Relaxed structures from a DFT study of the etch step (*O)3SiF + HF(g) + MeOH(g) → (*O)2SiF2 + *OH + CH3OH(g) (HF breaking the Si-O back bond, with MeOH as the proton's relay) on α-cristobalite SiO2(101) with 4.9 single silanols per nm²

They can include metastable forms, forms that only their symmetry keeps from distorting, and reference structures, such as a clean host or a free molecule. Many lattices were held, and may come from another functional. Learned potentials proposed many of the starting structures, and made any amorphous part.

A slab (2 F, 16 H, 63 O and 32 Si atoms), relaxed in r2SCAN+rVV10 with the first 40 atoms held:
113
Lattice="12.8567 0 0 -2.0524 12.6918 0 0 0 25" pbc="T T F"
H 7.08 2.814 6
H 3.353 5.987 6
H -0.375 9.16 6
H 8.755 12.333 6
H 1.73 0.184 6.474
H 10.859 3.357 6.474
H 7.132 6.53 6.474
H 3.405 9.703 6.474
O 5.86 1.102 7.332
O 2.133 4.275 7.332
O 11.262 7.448 7.332
O 7.535 10.621 7.332
Si 6.589 2.542 7.355
Si 2.862 5.715 7.355
Si -0.866 8.888 7.355
Si 8.264 12.061 7.355
Si 2.254 0.295 7.843
O 9.267 0.518 7.774
Si 11.383 3.467 7.843
O 5.539 3.691 7.774
Si 7.656 6.64 7.843
O 1.812 6.864 7.774
Si 3.929 9.813 7.843
O 10.941 10.037 7.774
O 0 2.816 7.898
O 9.129 5.989 7.898
O 5.402 9.162 7.898
O 1.675 12.335 7.898
Si 5.232 0.017 8.345
O 2.383 1.84 8.29
Si 1.505 3.19 8.345
O 11.512 5.013 8.29
Si 10.634 6.363 8.345
O 7.785 8.186 8.29
Si 6.907 9.536 8.345
O 4.058 11.358 8.29
O 7.806 2.577 8.414
O 4.078 5.75 8.414
O 0.351 8.923 8.414
O 9.481 12.096 8.414
Si 9.106 1.719 8.852
O 10.407 2.676 8.863
Si 5.378 4.89 8.855
O 6.68 5.846 8.864
Si 1.649 8.065 8.853
O 2.954 9.025 8.876
Si 10.78 11.239 8.85
O -0.769 12.19 8.866
O 5.259 0.644 9.836
O 1.529 3.845 9.816
O 10.651 7.015 9.821
O 6.91 10.148 9.833
O 8.927 1.142 10.348
O 5.184 4.295 10.345
O 10.58 10.671 10.347
O 1.441 7.5 10.353
O 0.054 2.185 11.213
Si 0.838 3.601 11.248
O 9.109 5.428 11.23
Si 4.585 0.444 11.281
Si 9.956 6.81 11.259
O 5.582 8.361 11.267
Si 6.224 9.855 11.268
O 1.88 11.652 11.334
O 3.451 1.572 11.535
H 4.151 10.595 11.453
O -0.18 4.811 11.57
O 8.98 8.052 11.586
O 5.047 10.936 11.567
Si 9.421 1.423 11.862
Si 5.657 4.44 11.89
Si 1.931 7.668 11.888
Si 11.066 10.9 11.875
O 10.865 0.768 12.148
O 9.587 3.006 12.15
O 7.144 3.841 12.104
O 3.401 7.042 12.08
O -0.307 10.286 12.075
O -1.654 12.467 12.241
Si 8.67 4.324 12.34
O 5.75 5.981 12.342
O 2.062 9.235 12.297
O 5.688 0.648 12.437
Si 12.415 1.149 12.367
O 1.997 3.617 12.38
O 11.118 6.785 12.388
Si 4.95 7.379 12.403
O 7.394 10.022 12.372
Si 1.231 10.616 12.409
Si 3.282 2.69 12.708
Si -0.419 5.914 12.734
Si 8.72 9.166 12.739
O 4.608 3.607 12.799
O 0.862 6.903 12.832
O 10.008 10.148 12.838
O 8.352 0.736 12.854
Si 6.897 0.563 13.478
O -0.197 1.845 13.82
O 8.877 4.963 13.821
O 5.047 8.065 13.863
O 1.382 11.279 13.892
O 2.894 1.965 14.116
O -0.768 5.174 14.141
H 0.714 1.796 14.152
H 9.777 4.918 14.174
H 5.924 8.276 14.209
O 8.372 8.446 14.154
H 3.316 1.125 14.331
H -0.397 4.295 14.289
H 8.763 7.585 14.337
F 4.737 11.907 14.288
H 2.099 10.946 14.442
F 6.663 1.705 14.539

A slab (2 F, 16 H, 63 O and 32 Si atoms), relaxed in r2SCAN+rVV10 with the first 40 atoms held:
113
Lattice="12.8567 0 0 -2.0524 12.6918 0 0 0 25" pbc="T T F"
H 7.08 2.814 6
H 3.353 5.987 6
H -0.375 9.16 6
H 8.755 12.333 6
H 1.73 0.184 6.474
H 10.859 3.357 6.474
H 7.132 6.53 6.474
H 3.405 9.703 6.474
O 5.86 1.102 7.332
O 2.133 4.275 7.332
O 11.262 7.448 7.332
O 7.535 10.621 7.332
Si 6.589 2.542 7.355
Si 2.862 5.715 7.355
Si -0.866 8.888 7.355
Si 8.264 12.061 7.355
Si 2.254 0.295 7.843
O 9.267 0.518 7.774
Si 11.383 3.467 7.843
O 5.539 3.691 7.774
Si 7.656 6.64 7.843
O 1.812 6.864 7.774
Si 3.929 9.813 7.843
O 10.941 10.037 7.774
O 0 2.816 7.898
O 9.129 5.989 7.898
O 5.402 9.162 7.898
O 1.675 12.335 7.898
Si 5.232 0.017 8.345
O 2.383 1.84 8.29
Si 1.505 3.19 8.345
O 11.512 5.013 8.29
Si 10.634 6.363 8.345
O 7.785 8.186 8.29
Si 6.907 9.536 8.345
O 4.058 11.358 8.29
O 7.806 2.577 8.414
O 4.078 5.75 8.414
O 0.351 8.923 8.414
O 9.481 12.096 8.414
Si 10.778 11.238 8.849
Si 9.107 1.719 8.851
O 10.408 2.677 8.863
Si 5.379 4.891 8.856
O 6.682 5.845 8.864
Si 1.65 8.067 8.853
O 2.955 9.018 8.868
O -0.77 12.188 8.868
O 5.262 0.635 9.838
O 1.533 3.838 9.82
O 10.67 7.015 9.818
O 6.898 10.17 9.829
O 10.552 10.666 10.342
O 8.935 1.147 10.353
O 5.192 4.309 10.355
O 1.433 7.513 10.356
O 0.09 2.149 11.22
O 9.132 5.412 11.21
O 5.654 8.301 11.233
Si 4.591 0.421 11.28
Si 0.856 3.577 11.254
Si 9.98 6.792 11.253
Si 6.245 9.818 11.261
O 1.831 11.66 11.342
O 3.475 1.568 11.533
O -0.177 4.771 11.584
O 8.996 8.022 11.583
O 5.037 10.865 11.552
Si 9.438 1.43 11.863
Si 5.668 4.433 11.901
Si 1.934 7.669 11.888
Si 11.055 10.865 11.866
O 3.416 7.06 12.046
O -0.328 10.219 12.032
O 7.162 3.842 12.105
O 10.877 0.763 12.151
O 9.614 3.01 12.155
Si 8.689 4.324 12.331
O 2.03 9.222 12.349
H 4.484 10.607 12.3
O -1.652 12.427 12.253
O 5.7 0.609 12.436
Si 12.434 1.12 12.372
O 2.018 3.605 12.384
O 5.743 5.962 12.393
O 11.139 6.763 12.385
Si 4.966 7.374 12.378
O 7.409 9.969 12.378
Si 1.197 10.606 12.391
Si 3.301 2.675 12.71
Si -0.402 5.888 12.736
Si 8.733 9.119 12.748
O 4.631 3.585 12.809
O 0.888 6.864 12.83
O 10.012 10.113 12.848
O 8.36 0.774 12.865
Si 6.911 0.525 13.473
O -0.173 1.812 13.827
O 8.896 4.985 13.807
O 5.045 8.13 13.81
O 1.345 11.343 13.842
H 0.744 1.779 14.142
O 2.914 1.938 14.113
H 9.797 4.937 14.159
O -0.757 5.163 14.151
H 5.92 8.299 14.181
O 8.405 8.382 14.159
F 4.818 11.809 14.186
H 3.327 1.086 14.299
H -0.39 4.283 14.304
H 8.721 7.479 14.283
F 6.636 1.585 14.605
H 1.278 10.8 14.632

A slab (2 F, 16 H, 63 O and 32 Si atoms), relaxed in r2SCAN+rVV10 with the first 40 atoms held:
113
Lattice="12.8567 0 0 -2.0524 12.6918 0 0 0 25" pbc="T T F"
H 7.08 2.814 6
H 3.353 5.987 6
H -0.375 9.16 6
H 8.755 12.333 6
H 1.73 0.184 6.474
H 10.859 3.357 6.474
H 7.132 6.53 6.474
H 3.405 9.703 6.474
O 5.86 1.102 7.332
O 2.133 4.275 7.332
O 11.262 7.448 7.332
O 7.535 10.621 7.332
Si 6.589 2.542 7.355
Si 2.862 5.715 7.355
Si -0.866 8.888 7.355
Si 8.264 12.061 7.355
Si 2.254 0.295 7.843
O 9.267 0.518 7.774
Si 11.383 3.467 7.843
O 5.539 3.691 7.774
Si 7.656 6.64 7.843
O 1.812 6.864 7.774
Si 3.929 9.813 7.843
O 10.941 10.037 7.774
O 0 2.816 7.898
O 9.129 5.989 7.898
O 5.402 9.162 7.898
O 1.675 12.335 7.898
Si 5.232 0.017 8.345
O 2.383 1.84 8.29
Si 1.505 3.19 8.345
O 11.512 5.013 8.29
Si 10.634 6.363 8.345
O 7.785 8.186 8.29
Si 6.907 9.536 8.345
O 4.058 11.358 8.29
O 7.806 2.577 8.414
O 4.078 5.75 8.414
O 0.351 8.923 8.414
O 9.481 12.096 8.414
Si 10.778 11.238 8.849
Si 9.107 1.719 8.851
O 10.408 2.677 8.863
Si 5.379 4.891 8.856
O 6.681 5.845 8.864
Si 1.65 8.067 8.853
O 2.955 9.018 8.868
O -0.77 12.188 8.868
O 5.261 0.635 9.838
O 1.533 3.838 9.82
O 10.669 7.015 9.818
O 6.899 10.17 9.829
O 10.552 10.666 10.342
O 8.935 1.148 10.353
O 5.192 4.309 10.355
O 1.433 7.514 10.356
O 0.088 2.152 11.22
O 9.13 5.413 11.209
O 5.649 8.305 11.235
Si 4.589 0.423 11.28
Si 0.855 3.578 11.254
Si 9.978 6.793 11.253
Si 6.243 9.82 11.26
O 1.828 11.662 11.343
O 3.474 1.572 11.532
O 5.036 10.87 11.547
O -0.178 4.774 11.582
O 8.995 8.024 11.581
Si 9.437 1.432 11.864
Si 5.667 4.434 11.901
Si 1.933 7.67 11.889
Si 11.053 10.866 11.867
O 3.414 7.061 12.05
O -0.33 10.22 12.034
O 7.161 3.843 12.106
O 10.876 0.765 12.153
O 9.612 3.012 12.155
Si 8.688 4.326 12.332
O 2.029 9.225 12.349
H 4.471 10.607 12.284
O -1.653 12.428 12.252
O 5.698 0.61 12.436
Si 12.433 1.121 12.372
O 2.016 3.607 12.384
O 5.743 5.964 12.39
O 11.137 6.764 12.385
Si 4.965 7.375 12.38
O 7.407 9.971 12.378
Si 1.195 10.607 12.392
Si 3.3 2.677 12.71
Si -0.403 5.89 12.736
Si 8.731 9.12 12.747
O 4.63 3.588 12.81
O 0.886 6.867 12.83
O 10.009 10.115 12.848
O 8.358 0.775 12.865
Si 6.909 0.524 13.473
O -0.173 1.813 13.827
O 8.895 4.988 13.807
O 5.047 8.128 13.813
O 1.343 11.345 13.843
H 0.745 1.781 14.142
O 2.913 1.939 14.113
O -0.758 5.163 14.149
H 9.796 4.941 14.158
H 5.923 8.299 14.181
O 8.403 8.381 14.157
F 4.818 11.807 14.184
H 3.329 1.089 14.3
H -0.393 4.283 14.301
H 8.716 7.477 14.278
F 6.634 1.582 14.606
H 1.279 10.802 14.633

A slab (2 F, 16 H, 63 O and 32 Si atoms), relaxed in r2SCAN+rVV10 with the first 40 atoms held:
113
Lattice="12.8567 0 0 -2.0524 12.6918 0 0 0 25" pbc="T T F"
H 7.08 2.814 6
H 3.353 5.987 6
H -0.375 9.16 6
H 8.755 12.333 6
H 1.73 0.184 6.474
H 10.859 3.357 6.474
H 7.132 6.53 6.474
H 3.405 9.703 6.474
O 5.86 1.102 7.332
O 2.133 4.275 7.332
O 11.262 7.448 7.332
O 7.535 10.621 7.332
Si 6.589 2.542 7.355
Si 2.862 5.715 7.355
Si -0.866 8.888 7.355
Si 8.264 12.061 7.355
Si 2.254 0.294 7.843
O 9.266 0.518 7.774
Si 11.383 3.467 7.843
O 5.539 3.691 7.774
Si 7.656 6.64 7.843
O 1.812 6.864 7.774
Si 3.929 9.813 7.843
O 10.942 10.037 7.774
O 0 2.816 7.898
O 9.129 5.989 7.898
O 5.402 9.162 7.898
O 1.675 12.335 7.898
Si 5.232 0.017 8.345
O 2.383 1.84 8.29
Si 1.505 3.19 8.345
O 11.512 5.013 8.29
Si 10.634 6.363 8.345
O 7.785 8.186 8.29
Si 6.907 9.536 8.345
O 4.058 11.358 8.29
O 7.806 2.577 8.414
O 4.078 5.75 8.414
O 0.351 8.923 8.414
O 9.48 12.096 8.414
Si 10.778 11.238 8.849
Si 9.107 1.719 8.852
O 10.408 2.676 8.864
Si 5.379 4.891 8.856
O 6.681 5.846 8.865
Si 1.65 8.067 8.853
O 2.956 9.019 8.87
O -0.77 12.189 8.869
O 5.26 0.636 9.838
O 1.534 3.838 9.82
O 10.667 7.016 9.818
O 6.905 10.17 9.829
O 10.555 10.663 10.341
O 8.934 1.145 10.352
O 5.192 4.307 10.354
O 1.435 7.513 10.356
O 0.088 2.157 11.224
O 9.129 5.417 11.215
O 5.643 8.317 11.242
Si 4.591 0.426 11.282
Si 0.857 3.582 11.255
Si 9.977 6.798 11.255
Si 6.243 9.829 11.259
O 1.828 11.665 11.345
O 3.48 1.576 11.538
O 5.037 10.883 11.535
O -0.172 4.781 11.583
O 8.995 8.03 11.585
Si 9.44 1.431 11.861
Si 5.671 4.436 11.899
Si 1.936 7.672 11.887
Si 11.058 10.867 11.864
O 3.416 7.059 12.05
O -0.326 10.22 12.035
O 10.878 0.763 12.149
O 9.614 3.012 12.15
O 7.162 3.843 12.106
H 4.42 10.589 12.215
O -1.648 12.43 12.242
Si 8.69 4.324 12.333
O 2.039 9.228 12.341
O 5.704 0.607 12.436
Si 12.434 1.12 12.371
O 2.018 3.609 12.386
O 5.75 5.969 12.381
O 11.138 6.768 12.385
Si 4.965 7.376 12.382
O 7.408 9.983 12.375
Si 1.198 10.607 12.393
Si 3.304 2.683 12.715
Si -0.401 5.896 12.736
Si 8.73 9.131 12.747
O 4.632 3.596 12.811
O 0.886 6.876 12.831
O 10.012 10.121 12.847
O 8.363 0.774 12.865
Si 6.915 0.518 13.472
O -0.174 1.802 13.83
O 8.895 4.977 13.812
O 5.043 8.121 13.819
O 1.351 11.333 13.848
H 0.742 1.767 14.147
O 2.917 1.952 14.12
H 9.796 4.931 14.162
O -0.756 5.173 14.151
H 5.918 8.302 14.185
O 8.392 8.399 14.159
F 4.825 11.804 14.187
H 3.348 1.115 14.328
H -0.371 4.306 14.32
H 8.723 7.504 14.295
F 6.639 1.578 14.605
H 1.337 10.776 14.631

A slab (2 F, 16 H, 63 O and 32 Si atoms), relaxed in r2SCAN+rVV10 with the first 40 atoms held:
113
Lattice="12.8567 0 0 -2.0524 12.6918 0 0 0 25" pbc="T T F"
H 7.08 2.814 6
H 3.353 5.987 6
H -0.375 9.16 6
H 8.755 12.333 6
H 1.73 0.184 6.474
H 10.859 3.357 6.474
H 7.132 6.53 6.474
H 3.405 9.703 6.474
O 5.86 1.102 7.332
O 2.133 4.275 7.332
O 11.262 7.448 7.332
O 7.535 10.621 7.332
Si 6.589 2.542 7.355
Si 2.862 5.715 7.355
Si -0.866 8.888 7.355
Si 8.264 12.061 7.355
Si 2.254 0.295 7.843
O 9.267 0.518 7.774
Si 11.383 3.467 7.843
O 5.539 3.691 7.774
Si 7.656 6.64 7.843
O 1.812 6.864 7.774
Si 3.929 9.813 7.843
O 10.941 10.037 7.774
O 0 2.816 7.898
O 9.129 5.989 7.898
O 5.402 9.162 7.898
O 1.675 12.335 7.898
Si 5.232 0.017 8.345
O 2.383 1.84 8.29
Si 1.505 3.19 8.345
O 11.512 5.013 8.29
Si 10.634 6.363 8.345
O 7.785 8.186 8.29
Si 6.907 9.536 8.345
O 4.058 11.358 8.29
O 7.806 2.577 8.414
O 4.078 5.75 8.414
O 0.351 8.923 8.414
O 9.481 12.096 8.414
Si 5.376 4.892 8.848
Si 9.104 1.716 8.861
O 10.409 2.67 8.867
O 6.68 5.847 8.868
Si 1.651 8.068 8.85
O 2.957 9.02 8.868
Si 10.784 11.24 8.852
O -0.769 12.193 8.867
O 5.275 0.713 9.793
O 1.553 3.831 9.819
O 10.684 6.954 9.845
O 6.835 10.183 9.831
O 5.162 4.301 10.336
O 8.916 1.145 10.37
O 1.441 7.517 10.353
O 10.614 10.67 10.353
O 0.148 2.091 11.195
Si 4.657 0.463 11.252
Si 0.893 3.529 11.253
O 9.254 5.253 11.26
Si 10.069 6.655 11.306
O 5.667 8.386 11.339
Si 6.421 9.819 11.347
O 2.108 11.622 11.328
O 3.449 1.512 11.527
O -0.144 4.706 11.604
O 9.068 7.844 11.696
Si 9.457 1.331 11.889
Si 5.67 4.41 11.867
Si 1.992 7.642 11.868
O -0.122 10.317 11.94
Si -1.644 10.841 11.852
O 7.145 3.748 12.011
O 3.474 7.008 11.972
O 5.447 10.931 12.047
O 10.925 0.694 12.066
Si 12.467 1.076 12.349
H 6.302 1.552 12.339
O 9.566 2.883 12.299
O 5.804 5.943 12.344
O 7.739 9.904 12.256
O -1.603 12.393 12.3
O 5.796 0.731 12.374
O 2.051 3.571 12.383
Si 8.663 4.221 12.365
O 11.231 6.657 12.429
Si 4.999 7.338 12.388
O 2.16 9.183 12.353
Si 1.395 10.609 12.377
Si 3.317 2.625 12.71
O 4.653 3.544 12.784
Si -0.292 5.814 12.782
O 0.975 6.826 12.821
Si 8.978 9.029 12.798
O 10.307 9.944 12.835
O 8.425 0.594 12.905
Si 5.757 11.864 13.332
O -0.21 1.814 13.793
O 8.649 4.881 13.84
O 5.172 7.907 13.903
O 1.462 11.297 13.856
O 2.956 1.899 14.12
H 0.678 1.757 14.176
O -0.505 5.097 14.217
H 9.471 5.219 14.213
H 4.588 8.607 14.204
H 2.349 11.386 14.227
H 3.283 1.001 14.258
H -0.412 4.136 14.25
O 8.755 8.472 14.295
F 6.784 11.206 14.336
F 4.465 11.893 14.256
H 7.887 8.122 14.517
